Relaxed structures: amorphous SiO2/HfO2 with an oxide layer of 75% Al and 25% Th

Each slab has the added oxide between SiO2 below and HfO2 above. Learned potentials melted, quenched and relaxed it. DFT then relaxed only its middle, for up to 12 steps.

A slab (Al6Hf24O109Si24Th2), relaxed in r2SCAN:
165
Lattice="10.5 0 0 0 10.5 0 0 0 29" pbc="T T F"
O 3.771 7.743 5.331
O 9.585 5.311 5.435
O 9.933 0.17 5.609
O 9.465 2.635 5.558
O 1.26 6.575 5.608
O 5.697 9.625 5.612
O 1.648 9.165 5.709
O 7.476 1.032 5.972
Si 2.315 7.725 6.027
O 9.752 8.157 5.988
O 6.062 6.858 6.102
Si 5.131 8.196 6.118
Si 10.224 6.617 6.173
Si 9.016 1.282 6.326
O 4.958 1.707 6.309
Si 0.182 9.459 6.325
Si 6.038 0.501 6.435
Si 9.757 3.975 6.363
O 5.662 4.224 6.677
O 0.708 3.971 7.08
Si 4.71 3.021 7.246
O 3.136 3.356 7.275
Si 5.891 5.716 7.277
O 8.655 4.036 7.552
O 2.402 7.455 7.638
O 9.818 6.382 7.744
O 4.741 8.423 7.689
O 9.345 1.273 7.946
O 0.458 9.829 7.901
O 6.136 0.165 7.994
Si 1.774 3.389 8.145
O 4.539 5.926 8.168
O 7.151 5.95 8.265
Si 8.667 5.42 8.385
Si 3.788 7.325 8.444
O 1.317 1.88 8.576
Si 0.189 0.711 8.735
O 5.104 2.772 8.791
O 2.038 4.264 9.516
Si 5.674 10.362 9.554
O 4.057 10.114 9.748
O 9.129 5.107 9.876
O 3.483 7.58 9.957
O 6.417 9.036 10.219
O 10.3 0.482 10.259
Si 5.362 2.702 10.416
O 5.909 1.16 10.521
Si 3.293 9.031 10.677
O 1.712 9.324 10.793
O 8.35 7.358 10.896
O 3.852 3.112 11.049
Si 2.66 4.164 11.016
Si 9.214 6.003 11.207
O 6.338 3.643 11.275
Si 6.9 7.928 11.318
Si 0.792 10.491 11.423
O 0.269 6.446 11.461
O 5.917 6.595 11.644
O 3.03 5.788 11.716
O 1.727 1.142 12.006
O 1.428 4.17 12.118
O 3.942 8.66 12.078
O 8.642 5.143 12.413
Si 1.42 5.808 12.38
Al 4.329 6.973 12.391
O 10.326 9.957 12.62
O 6.998 8.549 12.825
Hf 6.772 4.679 13.016
O 4.866 4.515 13.723
O 1.5 6.624 13.738
O 4.351 1.401 13.775
Hf 2.432 1.08 13.865
O 4.847 7.435 14.059
Si 6.486 7.669 14.11
O 2.424 9.509 14.149
Si 9.96 10.374 14.12
O 7.152 6.257 14.316
O 8.446 0.189 14.418
O 0.397 1.073 14.741
Al 1.529 8.085 14.689
O 2.186 2.972 14.766
O 7.087 3.529 14.854
O 10.448 9.018 15.022
Th 4.604 3.001 15.235
O 6.594 8.71 15.36
Th 4.255 9.364 15.618
Al 0.704 2.624 15.693
Al 7.469 10.203 15.745
O 9.638 3.368 15.768
O 3.039 0.829 15.928
Si 8.094 3.538 16.13
O 2.512 7.64 16.09
O 6.073 0.643 16.189
Al 10.216 9.448 16.748
O 7.977 4.923 17.082
O 8.563 9.868 17.076
O 7.549 2.465 17.304
O 4.495 5.032 17.306
O 1.271 2.559 17.386
O 0.989 5.356 17.548
O 4.699 7.606 17.519
O 0.202 7.931 17.471
O 1.005 10.3 17.54
O 4.546 2.286 17.661
Hf 2.833 6.284 17.661
O 7.912 7.364 17.726
O 4.264 10.209 17.721
Al 6.016 1.141 17.948
Hf 6.237 6.247 17.923
Hf 9.648 6.236 17.93
Hf 2.619 0.951 17.95
O 6.382 10.065 18.91
Hf 0.969 3.667 19.062
Hf 4.476 3.666 19.121
Hf 8.049 8.941 19.102
Hf 8.066 3.339 19.156
O 6.291 4.725 19.218
O 9.625 4.713 19.217
O 2.776 4.763 19.205
Hf 4.476 8.868 19.167
Hf 0.898 8.964 19.223
O 2.712 7.467 19.32
O 6.267 2.14 19.537
O 9.697 9.901 19.5
O 2.65 10.009 19.519
O 2.682 2.266 19.572
O 9.722 2.288 19.568
O 9.742 7.324 19.64
O 6.145 7.466 19.599
O 0.958 3.325 21.232
O 4.463 3.325 21.226
O 7.962 3.326 21.229
O 0.963 8.576 21.242
O 4.465 8.577 21.242
O 7.966 8.579 21.243
O 0.962 0.799 21.429
O 4.462 0.797 21.428
O 7.962 0.798 21.436
O 0.964 6.05 21.43
O 4.464 6.051 21.425
O 7.963 6.053 21.43
Hf 2.712 1.915 21.712
Hf 6.212 1.913 21.714
Hf 9.711 1.916 21.718
Hf 2.714 7.167 21.723
Hf 6.213 7.168 21.722
Hf 9.714 7.169 21.724
Hf 0.962 4.579 22.816
Hf 4.462 4.578 22.81
Hf 7.961 4.577 22.814
Hf 0.962 9.832 22.825
Hf 4.462 9.832 22.825
Hf 7.962 9.83 22.829
O 2.712 0.482 23.246
O 6.209 0.479 23.25
O 2.713 3.286 23.181
O 6.211 3.284 23.183
O 9.709 3.286 23.189
O 2.714 5.726 23.244
O 6.21 5.725 23.243
O 9.712 5.726 23.244
O 2.712 8.538 23.196
O 6.214 8.536 23.198
O 9.715 8.538 23.199
O 9.713 0.481 23.25

A slab (Al6Hf24O109Si24Th2), relaxed in r2SCAN:
165
Lattice="10.5 0 0 0 10.5 0 0 0 29" pbc="T T F"
O 0.125 0.099 5.293
O 0.422 7.996 5.351
O 2.744 9.601 5.5
O 8.546 9.056 5.597
O 8.246 1.367 5.718
Si 1.164 9.407 5.759
O 7.656 3.997 5.902
O 8.871 6.288 5.861
Si 9.131 0.048 6
Si 9.46 7.758 6.081
O 4.395 0.877 6.45
O 6.388 6.367 6.437
O 4.925 8.612 6.515
Si 7.702 5.45 6.636
Si 7.792 2.586 6.707
Si 3.871 9.848 6.685
O 3.899 6.18 7.158
Si 5.206 7.167 7.198
O 3.931 3.467 7.261
O 6.352 2.299 7.361
O 1.158 9.436 7.371
Si 4.771 2.083 7.493
O 9.299 10.493 7.63
O 9.624 7.905 7.716
O 8.867 2.793 7.919
Si 3.706 4.853 8.093
O 7.91 5.144 8.242
Si 10.282 9.322 8.177
O 3.472 9.816 8.273
O 2.251 5.004 8.792
O 5.641 7.363 8.763
O 4.45 1.598 9.006
Si 8.786 3.986 9.03
O 4.775 4.967 9.313
O 10.286 4.43 9.387
Si 3.593 0.33 9.542
Si 1.075 5.279 9.83
O 0.738 6.846 9.758
O 10.498 9.269 9.774
Si 5.389 6.322 9.976
O 2.233 0.93 10.253
O 8.038 3.679 10.427
Si 0.683 8.126 10.72
O 4.344 9.909 10.65
O 6.62 5.841 10.869
O 4.388 7.182 10.899
O 2.179 8.544 11.177
O 1.561 4.963 11.327
Si 3.774 8.563 11.392
Si 7.349 4.585 11.592
Si 1.671 1.067 11.777
O 3.696 3.498 11.966
O 10.337 7.699 12.049
O 0.475 10.465 12.014
O 0.902 2.41 12.288
O 8.405 0.503 12.373
Si 2.686 4.654 12.434
O 6.474 3.652 12.553
O 8.414 5.286 12.604
O 5.554 1.169 12.843
O 2.811 0.823 12.86
Al 4.976 2.941 12.978
O 3.415 5.951 13.018
O 4.174 8.854 12.955
Si 9.823 0.148 13.107
Si 6.993 0.372 13.17
O 6.622 9.351 13.172
Al 4.176 0.071 13.484
Si 10.463 7.656 13.659
O 1.862 4.101 13.795
Si 0.659 2.784 13.892
O 6.593 6.766 13.862
Si 7.926 5.925 14.015
O 9.9 9.247 14.038
Al 5.71 8.217 14.113
O 10.103 1.304 14.206
O 1.405 7.327 14.24
O 9.927 3.748 14.308
O 9.237 6.867 14.468
Al 3.054 6.684 14.554
O 7.387 0.854 14.693
O 4.431 3.252 14.673
O 7.467 4.776 15.147
O 4.44 0.206 15.19
O 4.351 7.731 15.169
O 1.54 2.322 15.293
Al 2.768 3.726 15.325
Th 8.492 2.79 15.608
O 3.515 5.339 15.687
O 6.453 8.954 15.895
Hf 5.409 4.46 16.174
Hf 6.02 0.503 16.259
O 6.298 2.597 16.436
Th 9.315 9.192 16.43
Al 5.228 7.872 16.738
O 0.725 8.215 16.748
O 6.075 6.258 16.827
O 2.384 3.631 17.145
O 0.371 0.174 17.168
O 8.118 0.547 17.282
Hf 1.142 2.008 17.394
O 9.844 3.116 17.389
O 3.643 8.063 17.692
Hf 1.972 9.298 17.81
O 8.964 7.535 17.996
O 2.759 0.775 18.059
O 4.65 4.252 18.102
O 5.693 0.2 18.229
O 6.079 8.09 18.446
O 7.478 4.357 18.492
Hf 7.296 6.442 18.5
Hf 2.5 4.301 19.013
O 0.702 5.537 19.078
Hf 7.631 0.706 19.248
O 0.976 2.946 19.257
Hf 9.634 3.964 19.283
O 1.094 8.764 19.426
Hf 4.279 0.851 19.465
Hf 10.316 7.291 19.503
Hf 4.502 7.577 19.545
Hf 5.761 3.979 19.703
O 6.069 2.015 19.818
O 8.692 2.326 19.947
O 3.292 5.965 19.933
O 5.962 6.032 19.938
O 3.533 2.721 19.951
O 8.785 5.905 19.993
O 3.7 9.453 19.973
O 8.37 9.568 19.954
O 4.68 0.682 21.603
O 9.933 0.683 21.615
O 4.681 4.189 21.608
O 9.932 4.186 21.616
O 4.68 7.682 21.605
O 9.933 7.68 21.615
O 2.154 0.682 21.801
O 7.405 0.683 21.805
O 2.151 4.186 21.795
O 7.406 4.184 21.805
O 2.15 7.679 21.801
O 7.404 7.684 21.807
Hf 3.27 2.435 22.083
Hf 8.523 2.433 22.095
Hf 3.271 5.933 22.088
Hf 8.523 5.935 22.099
Hf 3.268 9.431 22.085
Hf 8.521 9.434 22.097
Hf 0.688 0.681 23.196
Hf 5.931 0.682 23.189
Hf 0.689 4.182 23.197
Hf 5.934 4.184 23.193
Hf 0.686 7.681 23.199
Hf 5.93 7.683 23.193
O 1.835 2.435 23.612
O 4.638 2.434 23.557
O 7.079 2.433 23.617
O 9.892 2.433 23.57
O 1.835 5.928 23.619
O 4.636 5.942 23.566
O 7.078 5.932 23.621
O 9.89 5.939 23.576
O 1.836 9.43 23.618
O 4.637 9.434 23.558
O 7.079 9.434 23.621
O 9.893 9.435 23.568

A slab (Al6Hf24O109Si24Th2), relaxed in r2SCAN:
165
Lattice="10.5 0 0 0 10.5 0 0 0 29" pbc="T T F"
O 7.008 1.477 5.332
O 7.602 4.289 5.365
O 7.91 9.407 5.417
O 3.692 1.853 5.532
O 3.615 4.779 5.632
O 8.846 6.849 5.59
O 2.352 7.379 5.707
O 5.194 10.15 5.736
O 0.074 8.82 5.94
O 2.514 9.981 6.034
Si 6.789 10.482 5.976
Si 7.038 2.917 6.101
Si 9.007 8.393 6.143
Si 7.943 5.652 6.237
Si 3.836 0.393 6.286
Si 3.943 3.288 6.286
Si 1.629 8.667 6.428
Si 2.973 6.073 6.455
O 6.534 6.389 6.549
O 5.534 3.272 6.642
O 1.665 5.462 7.206
O 8.116 2.613 7.267
O 2.869 3.189 7.516
O 4.109 6.675 7.461
O 8.678 5.124 7.601
O 6.96 10.434 7.597
O 8.649 8.45 7.741
O 0.127 3.354 7.82
O 3.984 0.674 7.891
Si 5.672 6.67 7.88
Si 1.584 4.051 7.984
Si 9.042 3.619 8.115
O 1.655 8.47 8.054
Si 7.398 9.168 8.517
O 6.181 8.06 8.576
O 5.913 5.393 8.849
Si 4.232 0.25 9.443
O 6.061 2.902 9.528
Si 1.882 9.136 9.512
O 1.621 4.287 9.599
O 1.202 0.138 9.696
O 8.751 3.319 9.65
O 3.478 9.328 9.657
O 8.103 9.754 9.832
O 5.746 0.072 9.943
Si 5.689 4.408 10.105
O 3.604 1.291 10.533
Si 7.427 2.931 10.464
Si 7.092 0.024 10.834
O 1.305 8.342 10.796
O 0.297 2.349 10.894
O 4.306 4.531 10.903
Si 0.916 3.887 11.005
Si 0.765 0.838 11.088
O 7.604 1.528 11.236
O 6.927 4.307 11.223
O 10.268 4.831 11.551
O 10.254 10.27 11.87
O 2.104 3.905 12.117
O 9.719 7.543 12.124
Si 0.334 8.671 12.081
O 6.985 9.604 12.088
Si 3.473 1.096 12.153
Si 3.692 4.006 12.322
O 1.824 1.027 12.363
O 4.097 2.474 12.784
Al 10.124 5.992 12.816
O 3.998 10.258 12.795
O 4.2 4.926 13.528
O 1.095 8.797 13.51
O 6.326 6.534 13.695
Al 7.385 9.258 13.656
O 1.113 6.053 13.826
O 3.744 7.486 14.003
Si 4.824 6.272 14.237
O 9.141 5.511 14.26
Th 0.033 0.981 14.435
O 8.49 8.132 14.435
Al 4.183 9.573 14.4
Al 1.959 7.571 14.547
O 8.136 0.136 14.634
O 5.922 9.321 14.573
Al 7.764 6.5 14.667
O 10.288 3.006 14.831
O 4.633 0.768 15.263
Al 6.408 0.451 15.414
Hf 0.452 4.845 15.421
O 2.781 9.115 15.494
O 2.238 4.086 15.688
O 1.849 1.252 15.787
O 4.975 5.938 15.817
O 1.189 6.894 16.141
O 6.73 2.054 16.166
O 10.445 9.921 16.164
Th 3.722 2.666 16.255
Hf 8.616 8.919 16.275
O 7.477 6.901 16.388
O 6.928 9.842 16.825
Hf 1.881 10.078 16.955
O 10.23 5.029 17.528
Hf 5.916 6.225 17.565
Si 7.345 2.075 17.661
O 3.7 0.432 17.761
O 8.762 1.202 17.813
O 4.904 4.471 17.901
O 9.521 8.038 17.859
O 4.871 7.936 18.009
O 7.689 3.577 18.143
Hf 0.721 6.805 18.059
O 2.69 2.929 18.388
O 1.926 8.51 18.389
Hf 5.669 9.949 18.404
O 6.266 1.326 18.619
O 1.242 0.697 18.837
O 7.535 6.148 19.032
O 2.315 6.033 19.073
Hf 8.999 4.609 19.177
Hf 9.861 0.953 19.398
Hf 3.659 4.427 19.417
Hf 3.119 1.226 19.516
Hf 3.482 7.777 19.503
O 6.986 9.092 19.515
Hf 8.495 7.901 19.623
O 10.017 6.326 19.927
O 9.892 2.874 19.979
O 4.689 6.2 20.007
O 4.23 9.763 19.97
O 4.431 2.668 20.118
O 9.764 9.588 20.066
O 3.373 0.969 21.658
O 8.623 0.952 21.657
O 3.373 4.463 21.651
O 8.623 4.453 21.652
O 3.373 7.971 21.655
O 8.623 7.955 21.655
O 5.902 4.46 21.847
O 5.902 7.963 21.849
O 0.652 0.962 21.853
O 5.902 0.96 21.851
O 0.652 4.46 21.853
O 0.65 7.965 21.855
Hf 4.787 2.711 22.136
Hf 10.038 2.709 22.139
Hf 4.79 6.212 22.133
Hf 10.04 6.209 22.138
Hf 4.786 9.712 22.14
Hf 10.036 9.712 22.142
Hf 2.123 0.965 23.245
Hf 7.372 0.955 23.242
Hf 2.128 4.462 23.239
Hf 7.375 4.455 23.237
Hf 2.125 7.965 23.241
Hf 7.373 7.956 23.24
O 3.421 2.718 23.613
O 8.667 2.704 23.61
O 3.423 6.215 23.605
O 8.672 6.199 23.61
O 3.418 9.716 23.615
O 8.667 9.7 23.616
O 0.977 2.714 23.669
O 6.226 2.708 23.664
O 0.982 6.214 23.664
O 6.229 6.209 23.661
O 0.975 9.717 23.671
O 6.225 9.708 23.668

A slab (Al6Hf24O109Si24Th2), relaxed in r2SCAN:
165
Lattice="10.5 0 0 0 10.5 0 0 0 29" pbc="T T F"
O 0.666 5.363 5.303
O 9.705 2.914 5.385
O 4.953 0.424 5.743
O 2.442 7.147 5.672
O 10.183 0.298 5.812
O 7.594 1.298 5.823
O 0.193 8.203 5.909
O 2.316 9.972 5.909
Si 10.303 4.247 6.118
Si 0.956 6.766 6.126
Si 9.18 1.547 6.161
O 4.221 5.457 6.151
O 5.508 2.968 6.278
Si 6.073 1.426 6.425
O 6.653 5.391 6.416
O 4.506 8.368 6.371
Si 0.749 9.684 6.375
Si 3.874 9.891 6.446
O 9.153 5.271 6.577
Si 3.725 6.947 6.608
Si 5.353 4.503 6.795
O 0.578 3.699 7.439
Si 7.882 5.614 7.421
O 0.909 6.389 7.725
O 9.308 1.839 7.76
O 6.154 0.969 7.991
O 0.769 9.697 8.008
O 3.804 10.355 8.01
O 7.91 7.113 8.072
O 3.369 6.848 8.205
O 5.13 4.514 8.416
Si 10.492 2.656 8.535
O 7.689 4.542 8.643
O 1.204 1.643 8.913
Si 2.011 6.292 8.911
Si 4.909 0.551 8.96
Si 1.148 0.072 9.304
Si 6.32 4.766 9.501
O 4.386 1.883 9.742
O 2.136 4.884 9.655
Si 7.744 7.234 9.693
O 9.859 3.023 9.979
O 6.397 6.293 10.05
O 1.548 7.411 10.013
O 7.539 8.762 10.115
O 2.483 9.968 10.089
O 5.39 10.08 10.161
O 0.181 9.821 10.439
O 8.987 6.638 10.476
O 6.128 3.727 10.735
Si 1.486 8.847 10.768
Si 4.84 2.707 11.041
Si 6.594 9.582 11.129
Si 2.312 4.549 11.235
O 3.711 3.792 11.444
Si 10.033 3.189 11.605
O 1.09 3.675 11.758
O 7.307 0.258 11.925
O 8.958 4.286 12.076
O 2.386 5.907 12.101
Al 9.008 6.017 12.073
O 1.74 8.502 12.319
O 6.081 8.545 12.306
O 5.25 2.005 12.421
O 9.996 1.929 12.649
Si 1.432 6.992 12.822
O 7.45 6.305 12.938
O 10.382 6.696 12.873
Al 6.671 1.176 13.229
Si 6.449 7.512 13.466
Th 6.194 4.249 13.592
O 7.393 2.646 13.79
O 5.111 6.689 13.867
Si 0.042 2.023 14.203
O 1.643 2.169 14.23
O 3.826 4.399 14.286
O 2.095 6.935 14.332
Al 3.681 6.093 14.649
O 6.254 0.472 14.74
O 7.224 8.023 14.808
Al 2.9 3.049 15.004
O 9.943 3.332 14.986
O 10.06 0.73 15.108
O 4.132 1.943 15.519
O 4.171 9.696 15.491
O 10.143 6.212 15.6
Si 4.978 0.593 15.696
O 6.367 4.751 15.779
Hf 8.57 7.356 16.076
Hf 1.223 7.346 16.174
O 3.517 6.747 16.302
O 10.179 8.675 16.313
O 2.173 4.022 16.355
Al 3.887 8.456 16.6
Th 10.175 4.163 16.917
Hf 10.119 0.16 16.983
O 2.26 8.854 17.234
O 5.47 0.618 17.346
O 0.472 1.938 17.437
O 8.269 5.804 17.406
Hf 6.629 4.388 17.635
O 8.145 3.107 17.768
O 1.072 6.263 17.782
O 7.99 8.25 17.795
O 4.79 3.398 17.92
O 5.022 8.426 17.911
O 8.391 0.374 17.984
Hf 3.011 4.347 18.128
Hf 6.64 9.682 18.303
Al 2.244 9.587 18.845
O 1.175 3.997 18.864
O 0.668 10.378 18.854
O 6.201 5.859 19.003
O 3.113 0.607 19.053
Hf 4.795 1.765 19.244
Hf 1.254 1.867 19.331
Hf 8.23 6.849 19.348
Hf 8.093 1.882 19.391
O 3.177 5.862 19.373
Hf 4.711 7.151 19.479
O 9.512 5.277 19.614
O 6.428 0.522 19.735
Hf 0.782 6.063 19.726
O 3.112 2.957 19.826
O 10.02 7.769 19.834
O 6.486 3.05 19.851
O 6.548 8.269 19.937
O 3.01 8.42 19.913
O 9.918 2.462 19.966
O 4.723 1.757 21.548
O 8.222 1.761 21.547
O 1.229 7.01 21.534
O 4.723 7.008 21.545
O 8.222 7.01 21.538
O 1.22 1.759 21.552
O 1.228 4.284 21.737
O 4.726 4.284 21.738
O 8.226 4.288 21.735
O 1.227 9.539 21.731
O 4.728 9.535 21.744
O 8.225 9.538 21.738
Hf 2.977 3.169 22.031
Hf 6.476 3.171 22.026
Hf 9.975 3.172 22.032
Hf 2.975 8.421 22.023
Hf 6.476 8.422 22.028
Hf 9.976 8.425 22.017
Hf 1.225 0.504 23.132
Hf 4.727 0.507 23.133
Hf 8.226 0.509 23.131
Hf 1.229 5.761 23.12
Hf 4.727 5.755 23.128
Hf 8.227 5.76 23.123
O 2.975 1.801 23.507
O 6.474 1.801 23.502
O 9.969 1.805 23.509
O 2.97 7.053 23.498
O 6.479 7.05 23.5
O 9.977 7.056 23.488
O 9.978 9.861 23.548
O 2.978 4.611 23.553
O 6.477 4.609 23.551
O 9.978 4.615 23.551
O 2.972 9.859 23.552
O 6.479 9.859 23.559

A slab (Al6Hf24O109Si24Th2), relaxed in r2SCAN:
165
Lattice="10.5 0 0 0 10.5 0 0 0 29" pbc="T T F"
O 9.567 7.525 5.196
O 6.724 8.22 5.175
O 1.742 6.793 5.652
O 4.538 7.1 5.696
Si 8.147 7.855 5.964
Si 5.357 8.448 6.113
Si 0.199 6.823 6.175
O 7.968 3.675 6.345
O 10.166 5.298 6.424
Si 3.17 6.574 6.424
O 4.016 9.436 6.455
O 6.979 1.038 6.637
O 5.403 3.307 6.625
O 3.407 5.007 6.676
O 8.493 9.266 6.746
O 7.877 6.436 6.809
Si 6.842 2.643 6.973
Si 8.683 5.002 7.03
O 6.141 8.973 7.47
Si 7.304 10.127 7.458
Si 4.506 4.257 7.591
O 0.11 7.643 7.576
O 3.148 7.397 7.829
Si 3.329 9.028 7.904
O 1.824 9.548 8.153
O 5.345 5.358 8.505
O 6.963 2.756 8.583
O 3.683 3.305 8.603
O 8.854 4.557 8.604
Si 0.592 8.653 8.74
O 7.638 0.006 8.984
O 9.391 1.949 9.23
O 4.172 9.455 9.22
O 10.077 9.801 9.224
Si 8.338 3.205 9.341
Si 9.033 0.417 9.656
O 1.091 7.718 9.953
Si 3.124 3.539 10.093
Si 5.02 5.788 10.061
O 1.529 3.799 10.15
O 4.79 7.321 10.395
O 3.742 4.965 10.58
Si 4.763 8.907 10.645
O 8.041 3.453 10.902
O 6.255 5.296 10.941
O 6.309 9.345 10.922
O 8.659 0.274 11.226
O 3.506 2.422 11.194
O 0.147 5.656 11.399
Si 0.853 7.169 11.465
Si 0.857 4.222 11.566
Si 7.161 4.4 11.873
Si 7.287 10.133 11.92
O 0.05 2.855 11.951
O 3.962 9.372 11.991
O 10.354 8.205 12.138
O 2.219 7.002 12.287
O 6.434 0.85 12.559
O 8.048 5.404 12.736
O 6.232 3.369 12.846
O 1.921 4.358 12.827
O 7.991 9.289 13.075
Al 9.736 9.416 13.119
Si 10.072 2.083 13.271
O 0.041 0.518 13.433
O 8.495 2.196 13.403
Th 3.567 2.74 13.363
Si 6.923 2.021 13.549
Al 2.571 5.924 13.581
Si 3.818 9.597 13.619
O 4.152 5.189 13.875
O 4.214 0.65 14.032
O 2.277 9.402 14.123
Al 7.943 6.06 14.282
O 0.109 2.994 14.513
O 4.722 8.565 14.48
O 9.833 8.784 14.84
O 7.285 7.564 15.018
O 6.603 1.884 15.116
O 6.873 4.827 15.104
O 1.841 6.384 15.124
O 2.22 1.624 15.287
Al 5.089 4.831 15.305
O 9.3 5.689 15.391
O 4.321 3.252 15.533
Hf 1.225 10.358 15.482
Si 8.394 8.681 15.611
Al 5.596 7.91 15.777
O 7.528 9.999 15.786
Si 10.361 2.547 16.042
O 10.097 0.967 16.156
Al 8.21 4.56 16.189
O 5.163 6.263 16.393
Hf 3.873 1.542 16.532
O 8.785 2.963 16.474
Th 0.562 6.848 16.706
Hf 7.566 1.186 16.788
O 8.759 7.992 17.047
O 0.811 3.312 17.063
O 0.694 9.147 17.068
O 2.765 10.419 17.099
O 5.651 8.577 17.421
O 5.7 1.217 17.639
O 7.894 5.259 17.713
O 5.484 3.984 17.765
O 1.709 5.311 18.208
O 8.63 10.445 18.158
O 3.422 2.305 18.327
Hf 5.931 5.841 18.276
Hf 1.704 9.831 18.728
Hf 1.681 3.285 18.847
O 1.855 7.847 18.767
O 7.672 2.155 18.954
Hf 8.627 8.5 18.982
O 0.678 1.436 19.087
Hf 5.649 2.697 19.13
O 9.833 6.847 19.127
O 4.419 6.833 19.239
Hf 5.276 8.719 19.309
O 7.146 7.079 19.376
Hf 8.758 5.269 19.513
Hf 9.271 1.071 19.602
Hf 2.53 6.263 19.667
O 3.54 9.595 19.827
O 10.348 4.063 19.884
O 6.795 4.38 19.943
O 10.257 9.607 19.902
O 3.262 4.288 19.967
O 6.998 9.54 19.961
O 1.704 0.414 21.569
O 5.215 0.415 21.566
O 8.709 0.421 21.566
O 1.712 5.663 21.561
O 5.207 5.666 21.564
O 8.708 5.668 21.561
O 1.71 3.134 21.757
O 5.208 3.136 21.753
O 8.709 3.141 21.761
O 1.707 8.386 21.758
O 5.208 8.388 21.763
O 8.708 8.391 21.757
Hf 3.459 4.252 22.044
Hf 6.958 4.254 22.044
Hf 10.46 4.253 22.044
Hf 3.458 9.5 22.049
Hf 10.458 9.506 22.05
Hf 6.958 9.506 22.051
Hf 5.209 1.669 23.148
Hf 1.707 6.914 23.147
Hf 5.207 6.915 23.15
Hf 8.707 6.918 23.146
Hf 1.708 1.667 23.152
Hf 8.708 1.668 23.152
O 3.46 0.371 23.518
O 6.962 0.373 23.526
O 10.456 0.372 23.527
O 3.458 5.619 23.519
O 6.957 5.622 23.518
O 10.46 5.622 23.515
O 3.459 2.813 23.574
O 6.956 2.817 23.573
O 10.459 2.815 23.575
O 3.455 8.062 23.577
O 6.958 8.064 23.576
O 10.456 8.063 23.574

A slab (Al6Hf24O109Si24Th2), relaxed in r2SCAN:
165
Lattice="10.5 0 0 0 10.5 0 0 0 29" pbc="T T F"
O 8.241 4.316 5.293
O 5.349 4.508 5.425
O 0.232 5.026 5.412
O 10.277 2.437 5.814
O 2.716 5.594 5.826
O 0.695 7.567 5.882
Si 9.689 3.949 5.998
Si 6.854 4.629 6.107
O 0.072 10.287 6.061
Si 1.188 6.043 6.229
O 2.595 9.152 6.241
O 8.18 1.117 6.254
Si 3.985 4.705 6.351
O 5.634 1.477 6.474
Si 0.996 9.025 6.549
Si 9.772 1.103 6.612
O 3.477 3.138 6.589
O 6.851 6.189 6.617
O 5.046 8.304 7.054
Si 7.044 1.832 7.169
Si 4.295 1.884 7.286
O 6.988 3.467 7.259
Si 3.743 9.258 7.39
O 3.729 0.395 7.604
O 9.613 4.097 7.625
O 4.532 5.652 7.601
Si 5.669 6.847 7.556
O 0.929 5.877 7.84
O 0.747 9.041 8.159
O 9.845 1.242 8.264
O 7.288 1.22 8.665
O 4.702 2.615 8.671
Si 10.188 5.199 8.664
O 3.22 8.6 8.783
O 8.946 6.193 8.948
O 6.398 7.083 8.981
Si 8.697 1.563 9.29
Si 1.725 8.511 9.414
O 3.031 4.472 9.571
Si 3.917 3.182 10.015
O 0.511 4.746 10.003
O 1.786 6.998 9.969
Si 2 5.439 10.412
Si 6 7.533 10.538
O 1.441 9.619 10.531
Si 8.681 6.32 10.584
O 6.068 9.169 10.563
O 3.015 2.038 10.728
O 8.948 2.196 10.658
O 5.12 3.667 11.027
O 8.629 4.773 11.084
O 9.898 7.285 11.059
O 5.914 1.228 11.248
O 7.357 6.957 11.219
O 4.726 7.008 11.344
Si 5.777 10.196 11.796
Si 8.735 3.392 11.871
O 2.541 5.443 11.921
Th 2.355 0.365 12.067
Si 5.791 2.626 12.079
O 4.284 9.952 12.352
O 7.29 3.088 12.527
Si 10.182 7.646 12.613
Al 3.905 6.245 12.735
O 9.999 3.172 12.787
O 6.934 10.12 12.9
O 1.057 8.426 12.996
O 8.917 8.472 13.123
O 10.192 6.161 13.305
O 4.839 2.437 13.356
O 5.243 5.826 13.871
O 1.376 1.076 13.99
Si 7.775 9.243 13.971
O 2.976 6.722 14.31
Hf 0.293 2.766 14.601
Al 1.652 7.871 14.573
O 6.751 8.223 14.662
Si 4.186 2.756 14.84
O 2.958 3.838 14.751
Al 6.582 6.541 14.791
Si 9.887 6.026 14.904
O 8.241 5.799 14.952
O 8.516 10.158 15.019
O 9.015 2.341 15.304
O 3.753 1.314 15.391
O 2.369 9.243 15.41
O 0.089 4.638 15.485
O 0.272 7.238 15.518
Al 2.159 0.634 15.68
O 5.252 3.708 15.665
Hf 3.925 5.491 15.735
Al 8.511 0.864 16.197
O 1.046 1.976 16.309
O 5.93 6.15 16.424
Th 7.474 3.952 16.549
O 6.981 1.545 16.75
O 3.793 7.275 17.144
Al 2.857 8.88 17.1
O 2.517 5.173 17.248
O 2.002 0.018 17.443
O 9.158 5.562 17.531
O 9.403 0.166 17.606
Hf 0.511 4.609 17.663
O 4.374 9.713 17.818
O 4.394 2.351 17.916
O 9.549 2.915 17.875
Hf 5.671 0.865 18.133
Hf 5.675 7.789 18.117
O 6.897 9.395 18.195
Hf 0.577 1.332 18.251
O 6.994 3.775 18.609
O 1.464 3.164 18.716
O 2.133 8.342 18.717
Hf 2.823 6.353 19.034
O 7.036 6.754 19.015
O 0.879 5.988 19.052
Hf 8.482 9.958 19.335
Hf 3.28 2.772 19.45
Hf 8.898 6.337 19.376
O 7.173 1.083 19.516
Hf 8.385 2.787 19.545
Hf 3.06 9.929 19.55
O 1.903 0.992 19.789
O 3.875 4.672 19.784
O 4.475 7.898 19.796
O 9.477 8.22 19.845
O 9.725 1.08 19.937
O 4.49 0.934 19.97
O 9.457 4.494 20.03
O 3.183 2.812 21.594
O 8.432 2.805 21.595
O 3.182 6.307 21.594
O 8.431 6.309 21.594
O 3.181 9.806 21.593
O 8.431 9.808 21.595
O 0.462 2.807 21.79
O 5.71 2.807 21.792
O 0.46 6.303 21.791
O 5.71 6.308 21.789
O 0.458 9.805 21.791
O 5.711 9.808 21.791
Hf 4.599 1.056 22.075
Hf 9.847 1.057 22.077
Hf 4.597 4.558 22.077
Hf 9.847 4.554 22.077
Hf 4.597 8.058 22.076
Hf 9.846 8.054 22.076
Hf 1.935 2.806 23.18
Hf 7.184 2.806 23.181
Hf 1.934 6.304 23.18
Hf 7.183 6.307 23.179
Hf 1.933 9.805 23.178
Hf 7.185 9.807 23.182
O 3.231 1.058 23.546
O 8.478 4.557 23.549
O 0.789 1.056 23.603
O 6.039 1.056 23.606
O 8.481 1.06 23.552
O 0.787 4.555 23.607
O 3.23 4.56 23.553
O 6.037 4.558 23.604
O 0.79 8.055 23.601
O 3.231 8.056 23.551
O 6.04 8.059 23.603
O 8.482 8.057 23.553
